Relaxed structures: Fm-3m CaF2(111) on C2/c Nb2O5(111)

4 cells of CaF2(111) on 1 of Nb2O5(111), with [1-21] along [1-10]; the film is strained by +3.7% and −4.8% in the plane and +1.0% along its normal. The learned potential PET-MAD placed the film on the substrate, for up to three pairs of terminations. DFT then relaxed up to 6 Å on each side of the interface, with the rest of the substrate held and the rest of the film rigid, and the same atoms of each slab alone.

The strained slab of Fm-3m CaF2(111) alone (24 Ca and 48 F atoms), relaxed in r2SCAN+rVV10:
72
Lattice="6.8332 0 0 -0.3883 7.3682 0 0 0 30.72" pbc="T T F"
F 0.469 1.617 6.662
F 3.79 3.459 6.662
F 0.275 5.301 6.661
F 3.595 7.143 6.662
Ca 5.013 1.623 7.478
Ca 1.499 3.465 7.479
Ca 4.819 5.307 7.478
Ca 1.305 7.149 7.479
F 2.756 1.642 8.283
F 6.076 3.484 8.284
F 2.562 5.326 8.283
F 5.882 7.168 8.284
F 4.957 1.571 9.815
F 1.444 3.413 9.816
F 4.763 5.255 9.816
F 1.25 7.098 9.816
Ca 2.693 1.588 10.622
Ca 6.012 3.43 10.622
Ca 2.499 5.272 10.622
Ca 5.818 7.114 10.622
F 0.43 1.605 11.423
F 3.749 3.447 11.423
F 0.235 5.289 11.423
F 3.555 7.131 11.423
F 2.629 1.533 12.975
F 5.949 3.375 12.975
F 2.435 5.217 12.975
F 5.754 7.059 12.975
Ca 0.373 1.554 13.778
Ca 3.693 3.396 13.778
Ca 0.179 5.238 13.778
Ca 3.499 7.08 13.778
F 4.951 1.576 14.579
F 1.437 3.418 14.579
F 4.757 5.26 14.579
F 1.243 7.102 14.579
F 0.351 1.533 16.138
F 3.671 3.375 16.138
F 0.157 5.217 16.138
F 3.477 7.059 16.138
Ca 4.929 1.554 16.941
Ca 1.415 3.396 16.941
Ca 4.735 5.238 16.941
Ca 1.221 7.08 16.941
F 2.673 1.576 17.743
F 5.993 3.418 17.743
F 2.479 5.26 17.743
F 5.799 7.102 17.743
F 4.876 1.503 19.299
F 1.363 3.345 19.299
F 4.682 5.187 19.299
F 1.169 7.029 19.299
Ca 2.617 1.518 20.109
Ca 5.936 3.36 20.109
Ca 2.422 5.202 20.109
Ca 5.742 7.044 20.109
F 0.35 1.538 20.911
F 3.669 3.38 20.911
F 0.156 5.222 20.911
F 3.475 7.064 20.911
F 2.55 1.465 22.446
F 5.869 3.307 22.446
F 2.355 5.149 22.446
F 5.675 6.991 22.446
Ca 0.293 1.485 23.253
Ca 3.612 3.327 23.253
Ca 0.099 5.17 23.253
Ca 3.418 7.011 23.253
F 4.837 1.492 24.085
F 1.324 3.334 24.085
F 4.643 5.176 24.085
F 1.13 7.018 24.085
